Relaxed structures from a DFT study of W in place of Hf at the 180° domain wall on (010) in polar orthorhombic (Pca21) HfO2

They can include metastable forms and reference structures, such as a clean host or a free molecule. Learned potentials proposed many of the starting structures, and made any amorphous part.

The defect with the wall at one place (Hf111O224W, charge +2), relaxed in r2SCAN+rVV10:
336
Lattice="10.0866 5.2312 0 0 10.4624 0 0.0001 0.0002 35.0619" pbc="T T T"
O 1.264 1.256 0.224
O 1.265 6.488 0.224
O 6.308 6.487 0.224
O 3.786 6.601 0.225
O 8.829 6.601 0.223
O 6.309 11.719 0.224
O 3.787 11.832 0.225
O 8.83 11.833 0.224
Hf 0.039 2.801 1.164
Hf 5.083 2.801 1.165
Hf 2.561 5.055 1.164
Hf 7.604 5.055 1.164
Hf 0.039 8.033 1.165
Hf 5.082 8.032 1.165
Hf 2.56 10.286 1.164
Hf 7.604 10.286 1.164
O 1.912 3.283 2.107
O 4.434 4.571 2.108
O 1.912 8.515 2.107
O 6.956 8.515 2.107
O 4.433 9.803 2.108
O 9.477 9.803 2.107
O 6.956 13.746 2.108
O 9.477 15.034 2.107
O 1.915 5.904 2.885
O 6.958 5.904 2.884
O 4.437 7.181 2.885
O 9.48 7.181 2.884
O 1.915 11.135 2.885
O 6.958 11.135 2.884
O 4.437 12.413 2.885
O 9.48 12.413 2.884
Hf 0.051 0.179 3.848
Hf 2.573 2.443 3.848
Hf 0.051 5.41 3.848
Hf 5.095 5.41 3.849
Hf 2.573 7.674 3.848
Hf 7.616 7.674 3.848
Hf 5.095 10.641 3.848
Hf 7.616 12.905 3.848
O 3.832 3.858 4.79
O 1.31 3.993 4.789
O 6.353 3.993 4.789
O 3.831 9.089 4.79
O 8.875 9.09 4.789
O 1.31 9.224 4.789
O 6.353 9.224 4.789
O 8.875 14.321 4.789
O 1.308 1.377 5.219
O 3.83 6.474 5.22
O 8.873 6.474 5.219
O 1.308 6.608 5.22
O 6.352 6.608 5.219
O 3.83 11.705 5.219
O 8.873 11.705 5.219
O 6.351 11.839 5.219
Hf 0.051 2.793 6.167
Hf 5.094 2.793 6.167
Hf 2.572 5.056 6.167
Hf 7.616 5.056 6.166
Hf 0.051 8.024 6.167
Hf 5.094 8.024 6.167
Hf 2.572 10.288 6.167
Hf 7.616 10.288 6.166
O 1.914 3.284 7.124
O 4.436 4.564 7.124
O 1.914 8.516 7.124
O 6.958 8.515 7.123
O 4.436 9.795 7.124
O 9.479 9.795 7.124
O 6.958 13.746 7.123
O 9.479 15.026 7.124
O 1.907 5.895 7.902
O 6.951 5.896 7.901
O 4.429 7.183 7.901
O 9.473 7.182 7.901
O 1.907 11.127 7.901
O 6.951 11.127 7.901
O 4.429 12.414 7.901
O 9.473 12.414 7.901
Hf 7.599 7.665 8.85
Hf 7.599 12.896 8.85
Hf 0.034 0.18 8.851
Hf 2.556 2.434 8.85
Hf 0.034 5.411 8.851
Hf 5.077 5.411 8.85
Hf 2.555 7.665 8.85
Hf 5.077 10.643 8.851
O 1.258 3.864 9.785
O 6.302 3.864 9.783
O 3.78 3.979 9.785
O 1.258 9.096 9.785
O 6.302 9.096 9.784
O 3.78 9.211 9.785
O 8.824 9.211 9.785
O 8.824 14.442 9.785
O 1.286 1.367 10.241
O 3.807 6.477 10.239
O 8.851 6.477 10.239
O 1.286 6.598 10.241
O 6.33 6.598 10.239
O 3.808 11.708 10.239
O 8.851 11.708 10.239
O 6.33 11.829 10.239
Hf 5.03 2.793 11.152
Hf 2.508 5.049 11.152
Hf 7.551 5.049 11.152
Hf 5.029 8.025 11.151
Hf 10.073 8.025 11.154
Hf 2.508 10.28 11.153
Hf 7.551 10.281 11.152
Hf 10.073 13.256 11.154
O 3.159 3.282 12.128
O 0.638 4.559 12.127
O 5.681 4.559 12.123
O 3.159 8.514 12.127
O 8.202 8.513 12.124
O 0.64 9.788 12.129
O 5.68 9.791 12.124
O 8.203 13.745 12.126
O 0.618 1.946 12.901
O 3.137 5.895 12.899
O 8.185 5.893 12.897
O 0.617 7.178 12.901
O 5.662 7.176 12.895
O 3.139 11.125 12.899
O 8.184 11.123 12.899
O 5.662 12.408 12.898
Hf 2.478 2.435 13.836
Hf 4.999 5.403 13.832
Hf 10.043 5.403 13.838
Hf 2.476 7.669 13.836
Hf 7.522 7.666 13.834
Hf 4.999 10.634 13.835
Hf 10.044 10.633 13.838
Hf 7.523 12.898 13.835
O 1.227 3.846 14.813
O 6.271 3.848 14.808
O 3.748 3.991 14.812
O 1.224 9.08 14.823
O 6.27 9.077 14.807
O 3.746 9.222 14.813
O 8.795 9.218 14.812
O 8.793 14.455 14.815
O 1.211 1.223 15.241
O 1.212 6.459 15.236
O 6.256 6.457 15.225
O 3.734 6.612 15.228
O 8.778 6.612 15.231
O 6.258 11.689 15.228
O 3.734 11.842 15.233
O 8.78 11.842 15.231
Hf 5.005 2.783 16.154
Hf 2.483 5.057 16.158
Hf 7.523 5.059 16.159
Hf 5.002 8.011 16.156
Hf 10.047 8.009 16.165
Hf 2.484 10.283 16.167
Hf 7.526 10.284 16.154
Hf 10.045 13.244 16.164
O 3.171 3.306 17.172
O 0.651 4.533 17.163
O 5.69 4.535 17.163
O 3.173 8.531 17.173
O 8.218 8.533 17.17
O 0.668 9.75 17.205
O 5.693 9.764 17.158
O 8.211 13.765 17.162
O 0.629 1.927 17.914
O 3.139 5.919 17.894
O 8.209 5.905 17.893
O 0.615 7.167 17.91
O 5.68 7.153 17.881
O 3.148 11.143 17.899
O 8.188 11.134 17.891
O 5.669 12.392 17.888
Hf 2.465 2.445 18.842
Hf 4.977 5.4 18.837
Hf 7.503 7.662 18.84
Hf 4.994 10.624 18.831
Hf 10.025 10.615 18.835
Hf 7.5 12.902 18.83
Hf 10.027 5.399 18.861
Hf 2.447 7.676 18.851
O 1.205 3.828 19.839
O 6.259 3.839 19.834
O 3.732 4.003 19.84
O 6.248 9.052 19.834
O 3.733 9.237 19.822
O 8.775 9.224 19.846
O 8.773 14.465 19.841
O 1.2 9.066 19.951
O 1.179 6.424 20.238
O 6.231 6.434 20.228
O 3.704 6.63 20.233
O 6.237 11.675 20.23
O 3.72 11.845 20.238
O 8.753 11.845 20.227
O 1.185 1.209 20.296
O 8.75 6.614 20.252
Hf 4.994 2.782 21.174
Hf 2.466 5.058 21.184
Hf 7.504 5.053 21.178
Hf 4.987 7.997 21.182
Hf 10.014 8.021 21.176
Hf 2.525 10.311 21.159
Hf 7.488 10.278 21.181
Hf 9.986 13.181 21.174
O 3.154 3.296 22.18
O 0.657 4.493 22.221
O 5.704 4.518 22.196
O 8.197 8.52 22.184
O 3.149 8.56 22.187
O 5.665 9.757 22.183
O 8.187 13.755 22.168
O 0.546 9.836 22.364
O 3.182 5.935 22.882
O 8.341 5.871 22.934
O 5.746 7.122 22.866
O 0.647 7.165 22.876
O 8.21 11.146 22.872
O 3.13 11.162 22.892
O 5.664 12.368 22.886
O 0.532 1.866 22.969
Hf 7.463 12.893 23.836
Hf 2.472 2.465 23.87
Hf 5.001 5.399 23.881
W 10.038 5.415 23.892
Hf 2.471 7.666 23.869
Hf 7.511 7.71 23.889
Hf 4.952 10.616 23.872
Hf 10.02 10.642 23.88
O 6.279 3.835 24.847
O 3.73 4.006 24.825
O 1.148 9.12 24.77
O 6.231 9.061 24.834
O 3.697 9.235 24.848
O 8.834 14.611 24.784
O 1.196 3.799 24.868
O 8.751 9.285 24.851
O 1.143 1.103 25.141
O 1.206 6.465 25.238
O 6.273 6.463 25.236
O 3.74 6.619 25.237
O 8.82 6.638 25.194
O 6.214 11.673 25.225
O 8.753 11.923 25.206
O 3.676 11.869 25.252
Hf 4.99 2.787 26.219
Hf 2.477 5.063 26.226
Hf 7.5 5.087 26.24
Hf 4.989 8.013 26.225
Hf 7.483 10.324 26.224
Hf 10.037 13.249 26.235
Hf 10.002 8.062 26.259
Hf 2.478 10.279 26.254
O 8.208 13.78 27.142
O 3.176 3.318 27.191
O 0.637 4.563 27.192
O 5.689 4.553 27.182
O 3.144 8.53 27.178
O 8.194 8.545 27.179
O 0.648 9.772 27.176
O 5.672 9.777 27.185
O 0.698 1.907 27.856
O 3.175 5.933 27.904
O 8.243 5.952 27.888
O 0.65 7.167 27.904
O 5.704 7.155 27.903
O 3.19 11.16 27.908
O 8.228 11.173 27.889
O 5.711 12.388 27.893
Hf 2.499 2.455 28.914
Hf 5.005 5.407 28.914
Hf 10.061 5.408 28.91
Hf 2.488 7.68 28.922
Hf 7.523 7.688 28.922
Hf 5.014 10.64 28.918
Hf 10.051 10.645 28.921
Hf 7.532 12.92 28.899
O 1.216 3.847 29.838
O 6.263 3.853 29.838
O 3.741 4.009 29.848
O 1.217 9.084 29.841
O 6.26 9.085 29.846
O 3.739 9.238 29.84
O 8.78 9.244 29.838
O 8.783 14.475 29.827
O 1.233 1.243 30.247
O 1.233 6.474 30.26
O 6.277 6.474 30.258
O 3.755 6.616 30.263
O 8.801 6.62 30.25
O 6.282 11.711 30.253
O 3.758 11.85 30.262
O 8.795 11.856 30.253
Hf 5.01 2.8 31.24
Hf 2.483 5.06 31.243
Hf 7.528 5.062 31.237
Hf 5.003 8.03 31.243
Hf 10.048 8.03 31.241
Hf 2.483 10.295 31.239
Hf 7.526 10.298 31.241
Hf 10.047 13.262 31.24
O 3.147 3.288 32.176
O 0.622 4.573 32.171
O 5.67 4.574 32.173
O 3.144 8.521 32.173
O 8.187 8.52 32.171
O 0.622 9.806 32.17
O 5.666 9.807 32.173
O 8.189 13.752 32.169
O 0.647 1.951 32.942
O 3.167 5.908 32.945
O 8.212 5.911 32.94
O 0.645 7.184 32.943
O 5.687 7.184 32.946
O 3.166 11.139 32.946
O 8.213 11.142 32.943
O 5.69 12.414 32.945
Hf 2.515 2.442 33.924
Hf 5.036 5.416 33.924
Hf 10.079 5.417 33.923
Hf 2.514 7.673 33.924
Hf 7.557 7.674 33.922
Hf 5.035 10.649 33.924
Hf 10.079 10.649 33.923
Hf 7.557 12.906 33.923
O 3.815 3.868 34.832
O 1.293 3.99 34.831
O 6.336 3.99 34.832
O 3.815 9.099 34.832
O 8.858 9.099 34.83
O 1.293 9.222 34.831
O 6.336 9.222 34.832
O 8.858 14.331 34.83

The defect with the wall at one place (Hf111O224W, charge +2), relaxed in r2SCAN+rVV10:
336
Lattice="10.0866 5.2312 0 0 10.4624 0 0.0001 0.0002 35.0619" pbc="T T T"
O 1.293 1.246 0.23
O 1.293 6.477 0.23
O 6.336 6.477 0.23
O 3.814 6.598 0.23
O 8.858 6.598 0.232
O 6.336 11.708 0.23
O 3.814 11.829 0.229
O 8.858 11.829 0.232
Hf 0.072 2.793 1.144
Hf 5.115 2.794 1.142
Hf 2.593 5.049 1.143
Hf 7.636 5.049 1.143
Hf 0.072 8.024 1.144
Hf 5.115 8.024 1.143
Hf 2.593 10.28 1.142
Hf 7.637 10.28 1.143
O 1.942 3.281 2.115
O 4.464 4.56 2.115
O 1.942 8.513 2.116
O 6.985 8.514 2.118
O 4.464 9.791 2.114
O 9.507 9.79 2.117
O 6.985 13.745 2.117
O 9.504 15.02 2.12
O 1.961 5.892 2.89
O 7.005 5.894 2.89
O 4.483 7.177 2.888
O 9.526 7.177 2.892
O 1.96 11.124 2.888
O 7.008 11.127 2.889
O 4.483 12.408 2.886
O 9.528 12.41 2.892
Hf 0.102 0.172 3.828
Hf 2.623 2.435 3.824
Hf 0.101 5.402 3.828
Hf 5.146 5.403 3.826
Hf 2.622 7.667 3.826
Hf 7.667 7.667 3.827
Hf 5.146 10.634 3.823
Hf 7.669 12.901 3.827
O 3.876 3.846 4.797
O 1.351 3.987 4.803
O 6.399 3.991 4.803
O 3.874 9.079 4.798
O 8.918 9.077 4.804
O 1.352 9.224 4.806
O 6.397 9.222 4.802
O 8.921 14.311 4.814
O 1.368 1.381 5.221
O 3.887 6.458 5.219
O 8.934 6.455 5.232
O 1.365 6.611 5.222
O 6.411 6.611 5.223
O 3.889 11.688 5.215
O 8.933 11.691 5.227
O 6.411 11.842 5.219
Hf 5.144 2.779 6.147
Hf 2.619 5.053 6.145
Hf 5.141 8.014 6.144
Hf 2.623 10.29 6.15
Hf 7.662 10.289 6.149
Hf 0.098 2.778 6.156
Hf 7.661 5.052 6.157
Hf 0.101 8.013 6.155
O 4.453 4.533 7.148
O 1.929 3.301 7.16
O 1.936 8.534 7.152
O 6.976 8.537 7.163
O 4.456 9.767 7.154
O 9.495 9.764 7.153
O 6.974 13.761 7.164
O 9.478 14.982 7.195
O 1.959 5.903 7.882
O 6.998 5.911 7.89
O 4.477 7.161 7.879
O 9.518 7.158 7.905
O 1.938 11.136 7.884
O 7.007 11.15 7.885
O 4.466 12.385 7.872
O 9.532 12.398 7.901
Hf 2.644 2.431 8.831
Hf 0.121 5.383 8.825
Hf 5.152 5.393 8.822
Hf 2.647 7.67 8.821
Hf 7.682 7.676 8.833
Hf 5.17 10.631 8.828
Hf 7.699 12.907 8.842
Hf 0.119 0.167 8.852
O 3.899 3.821 9.825
O 1.371 3.993 9.837
O 6.413 4.005 9.813
O 3.888 9.07 9.825
O 8.942 9.059 9.83
O 1.374 9.234 9.832
O 6.415 9.234 9.831
O 8.947 14.297 9.943
O 1.397 1.383 10.243
O 3.91 6.444 10.221
O 1.393 6.613 10.218
O 6.427 6.614 10.229
O 3.916 11.666 10.219
O 8.967 11.655 10.229
O 6.442 11.861 10.224
O 8.962 6.44 10.287
Hf 0.133 2.789 11.166
Hf 5.16 2.765 11.174
Hf 2.659 5.047 11.172
Hf 7.622 5.079 11.15
Hf 0.162 7.95 11.165
Hf 5.153 8.013 11.165
Hf 2.644 10.283 11.169
Hf 7.682 10.289 11.175
O 1.95 3.288 12.175
O 4.483 4.526 12.173
O 1.961 8.524 12.159
O 6.995 8.526 12.17
O 4.444 9.75 12.187
O 9.491 9.725 12.212
O 6.999 13.79 12.178
O 9.601 15.067 12.354
O 1.938 5.914 12.863
O 7.018 5.93 12.883
O 4.484 7.137 12.877
O 1.807 11.101 12.926
O 6.966 11.165 12.874
O 4.402 12.353 12.857
O 9.501 12.396 12.868
O 9.617 7.097 12.96
Hf 2.684 7.661 13.828
W 0.108 0.183 13.883
Hf 2.636 2.478 13.88
Hf 0.127 5.411 13.871
Hf 5.195 5.385 13.864
Hf 7.675 7.696 13.861
Hf 5.147 10.63 13.873
Hf 7.676 12.896 13.86
O 3.916 3.83 14.824
O 6.45 4.003 14.839
O 1.397 4.053 14.842
O 3.869 9.066 14.839
O 6.418 9.237 14.816
O 1.313 9.379 14.775
O 8.999 14.351 14.76
O 8.952 9.03 14.859
O 9.004 6.334 15.132
O 1.328 1.406 15.186
O 3.933 6.442 15.217
O 6.472 6.637 15.243
O 1.395 6.691 15.198
O 3.875 11.694 15.227
O 8.941 11.696 15.229
O 6.407 11.85 15.229
Hf 0.145 2.83 16.25
Hf 5.158 2.782 16.216
Hf 7.67 5.048 16.245
Hf 2.664 5.092 16.215
Hf 0.111 8.018 16.226
Hf 5.158 8.018 16.211
Hf 2.647 10.318 16.231
Hf 7.671 10.294 16.217
O 1.939 8.549 17.133
O 1.954 3.313 17.17
O 4.476 4.546 17.176
O 6.972 8.549 17.182
O 4.459 9.784 17.173
O 9.511 9.795 17.182
O 7.003 13.761 17.169
O 9.499 15.003 17.167
O 9.45 7.138 17.848
O 1.92 5.941 17.881
O 6.958 5.928 17.9
O 4.437 7.157 17.885
O 1.905 11.182 17.881
O 6.973 11.164 17.896
O 4.444 12.386 17.894
O 9.498 12.398 17.895
Hf 0.086 0.176 18.902
Hf 2.623 2.456 18.913
Hf 0.096 5.413 18.912
Hf 5.133 5.408 18.909
Hf 2.614 7.688 18.891
Hf 7.648 7.686 18.906
Hf 5.142 10.638 18.905
Hf 7.659 12.911 18.913
O 3.887 3.853 19.837
O 1.367 4.012 19.83
O 6.407 4.007 19.831
O 3.884 9.084 19.829
O 8.931 9.078 19.829
O 1.364 9.243 19.818
O 6.406 9.239 19.839
O 8.929 14.315 19.833
O 1.345 1.389 20.242
O 3.864 6.479 20.245
O 8.913 6.474 20.239
O 1.351 6.625 20.244
O 3.869 11.704 20.249
O 6.388 6.619 20.254
O 8.914 11.705 20.251
O 6.392 11.848 20.255
Hf 0.098 2.798 21.232
Hf 5.143 2.798 21.234
Hf 2.62 5.066 21.232
Hf 7.663 5.064 21.231
Hf 0.099 8.03 21.232
Hf 5.137 8.03 21.232
Hf 2.618 10.293 21.228
Hf 7.662 10.291 21.234
O 1.958 3.289 22.162
O 4.479 4.575 22.164
O 1.957 8.521 22.161
O 6.998 8.519 22.167
O 4.475 9.804 22.164
O 9.523 9.803 22.163
O 7.002 13.752 22.164
O 9.524 15.037 22.162
O 1.933 5.91 22.935
O 6.979 5.907 22.937
O 4.455 7.182 22.936
O 9.498 7.182 22.933
O 1.934 11.142 22.932
O 6.979 11.139 22.937
O 4.458 12.415 22.938
O 9.5 12.415 22.935
Hf 0.066 0.186 23.914
Hf 2.588 2.442 23.914
Hf 0.066 5.417 23.915
Hf 5.11 5.417 23.916
Hf 2.587 7.674 23.914
Hf 7.63 7.673 23.916
Hf 5.109 10.647 23.915
Hf 7.631 12.904 23.915
O 1.286 3.868 24.821
O 6.33 3.867 24.823
O 3.808 3.99 24.823
O 1.286 9.099 24.821
O 6.329 9.098 24.824
O 3.808 9.221 24.823
O 8.852 9.221 24.822
O 8.852 14.453 24.822
O 1.315 1.37 25.276
O 3.835 6.488 25.277
O 8.88 6.487 25.277
O 1.315 6.601 25.277
O 6.358 6.601 25.279
O 3.836 11.719 25.277
O 8.879 11.719 25.277
O 6.358 11.832 25.278
Hf 0.019 2.801 26.217
Hf 5.062 2.801 26.218
Hf 2.54 5.055 26.217
Hf 7.584 5.055 26.217
Hf 0.019 8.032 26.217
Hf 5.061 8.032 26.218
Hf 2.54 10.286 26.217
Hf 7.583 10.286 26.217
O 3.188 3.283 27.161
O 0.667 4.572 27.16
O 5.71 4.571 27.161
O 3.188 8.515 27.161
O 8.232 8.514 27.161
O 0.667 9.803 27.16
O 5.71 9.803 27.162
O 8.232 13.745 27.161
O 0.664 1.95 27.938
O 3.186 5.903 27.938
O 8.229 5.903 27.938
O 0.663 7.182 27.938
O 5.707 7.182 27.939
O 3.186 11.134 27.938
O 8.229 11.134 27.938
O 5.707 12.413 27.939
Hf 0.006 0.179 28.901
Hf 2.528 2.442 28.901
Hf 0.006 5.41 28.901
Hf 5.05 5.41 28.901
Hf 2.528 7.674 28.901
Hf 7.571 7.674 28.901
Hf 5.05 10.641 28.901
Hf 7.571 12.905 28.901
O 1.269 3.858 29.842
O 6.313 3.858 29.843
O 3.791 3.993 29.842
O 1.269 9.09 29.842
O 6.313 9.09 29.843
O 3.791 9.224 29.842
O 8.835 9.224 29.842
O 8.835 14.455 29.843
O 1.271 1.243 30.272
O 1.271 6.474 30.272
O 6.315 6.474 30.273
O 3.793 6.608 30.273
O 8.836 6.608 30.273
O 6.315 11.705 30.273
O 3.793 11.839 30.273
O 8.836 11.839 30.273
Hf 0.007 2.793 31.22
Hf 5.05 2.793 31.22
Hf 2.528 5.056 31.219
Hf 7.572 5.056 31.219
Hf 0.007 8.024 31.22
Hf 5.05 8.024 31.22
Hf 2.528 10.287 31.219
Hf 7.572 10.287 31.219
O 3.186 3.284 32.176
O 0.665 4.564 32.177
O 5.708 4.564 32.177
O 3.186 8.515 32.176
O 8.229 8.515 32.177
O 0.665 9.795 32.177
O 5.708 9.795 32.177
O 8.229 13.747 32.177
O 0.671 1.952 32.954
O 3.193 5.896 32.954
O 8.236 5.895 32.954
O 0.671 7.183 32.954
O 5.714 7.183 32.954
O 3.193 11.127 32.953
O 8.236 11.127 32.954
O 5.715 12.414 32.954
Hf 0.023 0.18 33.903
Hf 2.545 2.434 33.902
Hf 0.023 5.411 33.903
Hf 5.067 5.412 33.903
Hf 2.545 7.665 33.903
Hf 7.589 7.665 33.903
Hf 5.067 10.643 33.903
Hf 7.589 12.896 33.903
O 3.842 3.865 34.836
O 1.32 3.98 34.838
O 6.364 3.98 34.837
O 3.842 9.095 34.836
O 8.886 9.095 34.838
O 1.32 9.211 34.838
O 6.364 9.211 34.838
O 8.886 14.327 34.838
